Relaxed structures: P-3m1 Li2CeP2(0001) on F-43m GaAs(111)B

4 cells of Li2CeP2(0001) on 4 of GaAs(111)B, with [2-1-10] along [10-1]; the film is strained by −3.5% and −3.5% in the plane and +2.2% along its normal. The learned potential PET-MAD placed the film on the substrate, for up to three pairs of terminations. DFT then relaxed up to 6 Å on each side of the interface, with the rest of the substrate held and the rest of the film rigid, and the same atoms of each slab alone.

The strained slab of P-3m1 Li2CeP2(0001) alone (16 Ce, 32 Li and 32 P atoms), relaxed in r2SCAN+rVV10:
80
Lattice="7.9899 0 0 -3.9949 6.9194 0 0 0 38.4" pbc="T T F"
Li -0.005 2.305 6.536
Li 3.99 2.305 6.536
Li -2.003 5.765 6.536
Li 1.992 5.765 6.536
P 1.991 1.152 7.48
P 5.986 1.152 7.48
P -0.006 4.612 7.48
P 3.989 4.612 7.48
Ce 1.991 3.459 9.097
Ce 5.986 3.459 9.097
Ce -0.006 6.918 9.097
Ce 3.989 6.918 9.097
P -0.006 2.305 10.704
P 3.989 2.305 10.704
P -2.004 5.765 10.704
P 1.991 5.765 10.704
Li 1.991 1.152 11.691
Li 5.986 1.152 11.691
Li -0.007 4.612 11.691
Li 3.988 4.612 11.691
Li -0.007 2.306 13.292
Li 3.988 2.306 13.292
Li -2.004 5.766 13.292
Li 1.991 5.766 13.292
P 1.991 1.153 14.282
P 5.986 1.153 14.282
P -0.007 4.613 14.282
P 3.988 4.613 14.282
Ce 3.988 -0.001 15.88
Ce 7.983 -0.001 15.88
Ce 1.99 3.459 15.88
Ce 5.985 3.459 15.88
P -0.007 2.306 17.477
P 3.988 2.306 17.477
P -2.005 5.765 17.477
P 1.99 5.765 17.477
Li 1.991 1.152 18.465
Li 5.986 1.152 18.465
Li -0.007 4.612 18.465
Li 3.988 4.612 18.465
Li -0.007 2.306 20.066
Li 3.988 2.306 20.066
Li -2.004 5.766 20.066
Li 1.991 5.766 20.066
P 1.991 1.153 21.056
P 5.986 1.153 21.056
P -0.007 4.613 21.056
P 3.988 4.613 21.056
Ce 3.988 -0.001 22.654
Ce 7.983 -0.001 22.654
Ce 1.99 3.459 22.654
Ce 5.985 3.459 22.654
P -0.007 2.306 24.251
P 3.988 2.306 24.251
P -2.005 5.765 24.251
P 1.99 5.765 24.251
Li 1.991 1.152 25.24
Li 5.986 1.152 25.24
Li -0.007 4.612 25.24
Li 3.988 4.612 25.24
Li -0.007 2.306 26.84
Li 3.988 2.306 26.84
Li -2.004 5.766 26.84
Li 1.991 5.766 26.84
P 1.993 1.154 27.792
P 5.988 1.154 27.792
P -0.005 4.614 27.792
P 3.99 4.614 27.792
Ce 3.992 0.003 29.378
Ce 7.987 0.003 29.378
Ce 1.995 3.462 29.378
Ce 5.989 3.462 29.378
P -0.002 2.31 30.987
P 3.993 2.31 30.987
P -2 5.77 30.987
P 1.995 5.77 30.987
Li 1.996 1.158 31.882
Li 5.991 1.158 31.882
Li -0.001 4.618 31.882
Li 3.994 4.618 31.882

The interface (28 As, 16 Ce, 28 Ga, 32 Li and 32 P atoms), relaxed in r2SCAN+rVV10:
136
Lattice="7.9899 0 0 -3.9949 6.9194 0 0 0 64" pbc="T T F"
As -2.003 5.761 7.524
Ga -2.003 3.704 9.082
Ga -3.782 6.794 9.09
Ga -0.223 6.79 9.092
As 5.984 1.148 9.611
Ga 1.994 3.463 9.965
As 1.994 1.129 10.23
As -0.03 4.619 10.23
As 4.017 4.624 10.233
Ga 5.992 1.155 12.328
Ga 1.997 1.166 12.652
Ga 0.011 4.606 12.652
Ga 3.985 4.607 12.655
As 0 2.307 13.386
As 3.995 2.307 13.386
As -1.998 5.766 13.386
As 1.998 5.766 13.386
Ga 0 2.307 15.832
Ga 3.995 2.307 15.832
Ga -1.998 5.766 15.832
Ga 1.998 5.766 15.832
As 0 0 16.648
As 3.995 0 16.648
As -1.997 3.46 16.648
As 1.997 3.46 16.648
Ga 0 0 19.094
Ga 3.995 0 19.094
Ga -1.997 3.46 19.094
Ga 1.997 3.46 19.094
As 1.998 1.153 19.91
As 5.992 1.153 19.91
As 0 4.613 19.91
As 3.995 4.613 19.91
Ga 1.998 1.153 22.356
Ga 5.992 1.153 22.356
Ga 0 4.613 22.356
Ga 3.995 4.613 22.356
As 0 2.307 23.172
As 3.995 2.307 23.172
As -1.998 5.766 23.172
As 1.998 5.766 23.172
Ga -0.127 2.365 25.625
Ga 4.124 2.386 25.62
Ga -2.012 5.649 25.626
Ga 1.962 5.745 25.617
As 3.95 0.038 26.332
As 2 3.403 26.335
As 3.974 6.915 26.356
As -1.985 3.479 26.744
Ga 1.922 3.418 28.733
Ga -0.083 6.874 28.729
Ga 3.786 6.815 28.754
As 1.862 1.078 29.59
As 5.867 1.268 29.603
As 4.031 4.476 29.611
Ga 0.009 4.618 29.631
Li 5.76 3.332 31.101
Li 1.77 3.329 31.271
Li -0.221 6.793 31.273
Li 3.736 6.773 31.28
P 1.767 1.02 32.009
P 5.764 1.024 32.031
P -0.258 4.47 32.02
P 3.754 4.483 32.027
Ce -0.234 2.168 33.789
Ce 3.771 2.183 33.78
Ce -2.239 5.638 33.787
Ce 1.744 5.626 33.788
P 1.765 3.327 35.356
P 5.761 3.33 35.361
P -0.238 6.792 35.354
P 3.751 6.782 35.354
Li 1.762 1.02 36.361
Li 5.757 1.02 36.361
Li -0.236 4.48 36.361
Li 3.759 4.48 36.361
Li 1.761 3.327 37.962
Li 5.756 3.327 37.962
Li -0.236 6.787 37.962
Li 3.759 6.787 37.962
P 1.761 1.02 38.952
P 5.756 1.02 38.952
P -0.236 4.48 38.952
P 3.759 4.48 38.952
Ce -0.236 2.173 40.549
Ce 3.759 2.173 40.549
Ce -2.234 5.633 40.549
Ce 1.761 5.633 40.549
P 1.762 3.326 42.147
P 5.757 3.326 42.147
P -0.236 6.786 42.147
P 3.759 6.786 42.147
Li 1.762 1.02 43.135
Li 5.757 1.02 43.135
Li -0.236 4.48 43.135
Li 3.759 4.48 43.135
Li 1.761 3.327 44.736
Li 5.756 3.327 44.736
Li -0.236 6.787 44.736
Li 3.759 6.787 44.736
P 1.761 1.02 45.726
P 5.756 1.02 45.726
P -0.236 4.48 45.726
P 3.759 4.48 45.726
Ce -0.236 2.173 47.324
Ce 3.759 2.173 47.324
Ce -2.234 5.633 47.324
Ce 1.761 5.633 47.324
P 1.762 3.326 48.921
P 5.757 3.326 48.921
P -0.236 6.786 48.921
P 3.759 6.786 48.921
Li 1.762 1.02 49.909
Li 5.757 1.02 49.909
Li -0.236 4.48 49.909
Li 3.759 4.48 49.909
Li 1.761 3.327 51.51
Li 5.756 3.327 51.51
Li -0.236 6.787 51.51
Li 3.759 6.787 51.51
P 1.761 1.023 52.462
P 5.756 1.023 52.462
P -0.236 4.483 52.462
P 3.759 4.483 52.462
Ce -0.237 2.179 54.048
Ce 3.758 2.179 54.048
Ce -2.234 5.638 54.048
Ce 1.761 5.638 54.048
P 1.76 3.333 55.657
P 5.755 3.333 55.657
P -0.237 6.793 55.657
P 3.758 6.793 55.657
Li 1.759 1.028 56.551
Li 5.754 1.028 56.551
Li -0.238 4.488 56.551
Li 3.757 4.488 56.551
